Relaxed structures from a DFT study of these cases:
- solid C2H8OSi (SMILES COC[SiH3]); molecular crystal, 8 formula units per primitive cell
- gaseous C2H8OSi (SMILES COC[SiH3]); 8 formula units per primitive cell

They can include metastable forms, forms that only their symmetry keeps from distorting, and reference structures, such as a clean host or a free molecule. Many lattices were held, and may come from another functional.

The crystal (C2H8OSi), relaxed in rev-vdW-DF2 with the lattice free:
{"group": "Pna2_1", "cell": {"a": 29.209, "b": 4.444, "c": 7.214}, "sites": [["C", "4a", 0.0012, 0.8094, 0.4227], ["C", "4a", 0.0758, 0.2423, 0.0158], ["C", "4a", 0.1751, 0.8283, 0.9745], ["C", "4a", 0.2483, 0.3236, 0.5778], ["H", "4a", 0.0026, 0.9422, 0.924], ["H", "4a", 0.0065, 0.2678, 0.7798], ["H", "4a", 0.0662, 0.3614, 0.484], ["H", "4a", 0.0751, 0.8089, 0.6715], ["H", "4a", 0.0797, 0.9945, 0.0207], ["H", "4a", 0.0866, 0.3226, 0.8773], ["H", "4a", 0.0943, 0.8214, 0.3433], ["H", "4a", 0.0975, 0.3452, 0.1231], ["H", "4a", 0.1528, 0.7439, 0.863], ["H", "4a", 0.1549, 0.3321, 0.6483], ["H", "4a", 0.1624, 0.7464, 0.1101], ["H", "4a", 0.1745, 0.0777, 0.9753], ["H", "4a", 0.1764, 0.3388, 0.3221], ["H", "4a", 0.1833, 0.879, 0.5], ["H", "4a", 0.2432, 0.7253, 0.215], ["H", "4a", 0.2495, 0.0715, 0.0936], ["O", "4a", 0.0296, 0.3263, 0.0536], ["O", "4a", 0.2202, 0.7204, 0.9387], ["Si", "4a", 0.0618, 0.6961, 0.4837], ["Si", "4a", 0.1881, 0.2132, 0.5085]]}

A free molecule (2 C, 8 H, 1 O and 1 Si atoms), relaxed in rev-vdW-DF2:
12
pbc="F F F"
H -2.125 0.865 1.735
H -1.582 1.851 0.331
H -0.504 1.644 1.756
H 0.14 0.879 -1.104
H 1.209 0.674 0.307
H 2.183 -1.22 -1.83
H -0.084 -2.108 -1.781
H 1.377 -2.388 0.149
O -0.742 -0.053 0.554
C -1.26 1.144 1.12
C 0.397 0.186 -0.274
Si 0.991 -1.475 -0.965
